Relaxed surfaces of Hf3MgS6 (C2/m)

Miller indices refer to the conventional cell with roughly a = 6.2 Å, b = 10.7 Å, c = 6.4 Å, beta = 109.0°. A slab's termination, or an adsorbate's site, needn't be the most stable one. Unless it was free, the lattice is the bulk crystal's, which may come from another functional.

A (001) slab (18 Hf, 6 Mg and 36 S atoms), relaxed in r2SCAN+rVV10:
60
Lattice="6.1691 0 0 -0.0001 10.6852 0 0 0 33.4738" pbc="T T F"
Mg 0.523 9.79 7.807
S 5.658 0.88 9.035
S 5.657 8.003 9.01
S 2.59 9.784 9.016
S 2.581 2.644 9.101
S 5.679 4.442 9.093
S 2.58 6.24 9.093
Hf 4.647 2.661 10.541
Hf 1.575 4.449 10.528
Hf 4.654 6.245 10.538
Hf 1.564 0.872 10.597
Hf 1.54 8.014 10.59
Hf 4.58 9.763 10.59
S 3.617 0.893 12.104
S 0.521 2.667 12.089
S 3.618 4.456 12.072
S 0.535 6.207 12.091
S 3.599 7.983 12.108
S 0.493 9.789 12.087
Mg 2.576 6.209 13.642
Mg 5.66 0.897 13.651
S 1.543 0.875 15.213
S 4.642 2.646 15.228
S 1.555 4.442 15.22
S 4.627 6.216 15.216
S 1.558 7.988 15.222
S 4.641 9.789 15.213
Hf 3.592 0.86 16.739
Hf 0.538 2.655 16.74
Hf 3.608 4.436 16.737
Hf 0.509 6.217 16.734
Hf 3.624 8.012 16.734
Hf 0.523 9.779 16.737
S 2.574 6.225 18.246
S 5.658 0.883 18.252
S 2.589 2.656 18.258
S 5.661 4.43 18.254
S 5.673 7.997 18.26
S 2.575 9.768 18.261
Mg 4.64 2.663 19.832
Mg 1.556 7.975 19.822
S 3.617 0.889 21.366
S 0.512 2.665 21.383
S 3.598 4.415 21.402
S 0.526 6.205 21.385
S 3.599 7.979 21.37
S 0.554 9.768 21.387
Hf 5.677 0.858 22.883
Hf 2.562 2.627 22.936
Hf 5.641 4.423 22.946
Hf 2.569 6.211 22.933
Hf 5.652 8 22.877
Hf 2.636 9.794 22.884
S 4.636 2.631 24.38
S 1.537 4.43 24.381
S 4.635 6.228 24.373
S 1.558 7.991 24.439
S 1.559 0.869 24.464
S 4.626 9.773 24.458
Mg 0.523 9.767 25.667

A (001) slab (9 Hf, 3 Mg and 18 S atoms), relaxed in r2SCAN+rVV10 with the first 14 atoms held:
30
Lattice="6.1691 0 0 -3.0845 5.3426 0 0 0 31.9162" pbc="T T F"
Mg 2.575 4.46 12.1
S 4.64 0.898 13.658
S 1.556 2.695 13.666
S -1.542 4.468 13.658
Hf 0.524 0.907 15.179
Hf 3.622 2.68 15.179
Hf 0.51 4.477 15.179
S 2.576 0.915 16.701
S -0.495 2.688 16.701
S 2.576 4.461 16.693
Mg 1.556 2.696 18.258
S 0.537 0.93 19.824
S 3.608 2.703 19.816
S 0.537 4.476 19.816
S 2.573 0.895 7.546
S -0.512 2.675 7.546
S 2.573 4.456 7.544
Hf 4.627 0.897 8.992
Hf 1.544 2.674 8.993
Hf -1.537 4.456 8.992
S 0.512 0.886 10.539
S 3.596 2.684 10.54
S 0.527 4.457 10.54
Hf 2.619 0.905 21.333
Hf -0.526 2.721 21.333
Hf 2.592 4.489 21.33
S 4.643 0.921 22.891
S 1.564 2.71 22.869
S -1.524 4.482 22.891
Mg 0.538 0.933 24.173

A (10-1) slab (15 Hf, 5 Mg and 30 S atoms), relaxed in r2SCAN+rVV10:
50
Lattice="7.4155 0 0 0 10.6852 0 0 0 25.2671" pbc="T T F"
S 5.761 3.616 7.077
S 5.761 7.069 7.077
S 1.702 0 7.515
S 5.673 0 7.483
S 1.825 3.596 7.482
S 1.825 7.089 7.482
Mg 3.939 5.343 7.618
Hf 0.006 5.343 7.749
Hf 7.38 1.789 7.758
Hf 7.38 8.896 7.758
Mg 5.435 0 10.033
S 3.622 1.772 10.055
Hf 1.871 3.561 10.141
S 3.672 5.343 10.073
S 7.372 5.343 10.132
Hf 1.871 7.124 10.141
S 3.622 8.913 10.055
Hf 1.819 0 10.161
S 7.342 1.803 10.154
S 7.342 8.882 10.154
S 5.262 0 12.61
Hf 3.437 1.817 12.634
S 1.584 3.57 12.628
S 5.29 3.57 12.64
Hf 3.437 5.343 12.634
Mg 7.145 5.343 12.634
S 1.584 7.115 12.628
S 5.29 7.115 12.64
Hf 3.437 8.868 12.634
S 1.612 0 12.657
Hf 5.055 0 15.106
S 6.948 1.803 15.113
Hf 5.003 3.561 15.127
S 6.918 5.343 15.135
Hf 5.003 7.124 15.127
S 6.948 8.882 15.113
Mg 1.439 0 15.234
S 3.252 1.772 15.212
S 3.202 5.343 15.194
S 3.252 8.913 15.212
Hf 6.909 1.789 17.509
Hf 6.869 5.343 17.518
Hf 6.909 8.896 17.509
Mg 2.935 5.343 17.649
S 1.202 0 17.784
S 5.172 0 17.752
S 5.05 3.596 17.785
S 5.05 7.089 17.785
S 1.113 3.616 18.19
S 1.113 7.069 18.19

A (131) slab (15 Hf, 5 Mg and 30 S atoms), relaxed in r2SCAN+rVV10:
50
Lattice="8.2195 0 0 3.5681 9.6197 0 0 0 25.3072" pbc="T T F"
S 4.159 1.09 7.144
S 2.671 4.16 7.074
S 7.701 2.81 7.503
S 6.289 5.914 7.513
S 9.394 7.497 7.479
S 4.686 9.128 7.532
Hf 1.862 1.876 7.738
Mg 5.051 3.431 7.655
Hf 8.702 5.149 7.81
Hf 7.069 8.363 7.78
S 6.863 0.341 10.074
S 1.98 1.946 10.123
S 5.323 3.558 10.098
S 3.792 6.743 10.073
Mg 9.61 7.579 10.053
Hf 4.6 9.133 10.149
Hf 7.704 2.698 10.163
S 8.672 5.143 10.205
Hf 6.169 5.945 10.199
S 7.11 8.38 10.175
Hf 5.542 3.633 12.647
S 9.746 7.639 12.627
S 4.828 9.257 12.645
Hf 7.032 0.432 12.66
S 4.613 1.243 12.656
Mg 2.177 2.033 12.654
S 7.961 2.822 12.651
S 3.094 4.428 12.662
S 6.395 6.046 12.68
Hf 3.961 6.842 12.654
Hf 4.869 1.368 15.144
S 9.031 5.305 15.132
Hf 9.972 7.74 15.108
S 7.469 8.542 15.102
S 7.25 0.507 15.209
S 2.374 2.119 15.184
S 5.711 3.725 15.233
Hf 3.322 4.552 15.158
S 4.13 6.942 15.234
Mg 6.531 6.106 15.254
Hf 9.072 5.322 17.527
Hf 7.439 8.536 17.497
Hf 2.492 2.189 17.57
Mg 7.522 0.634 17.652
S 4.872 1.256 17.804
S 3.236 4.557 17.775
S 6.747 6.188 17.828
S 9.852 7.771 17.794
S 8.415 2.976 18.163
S 5.251 9.525 18.233
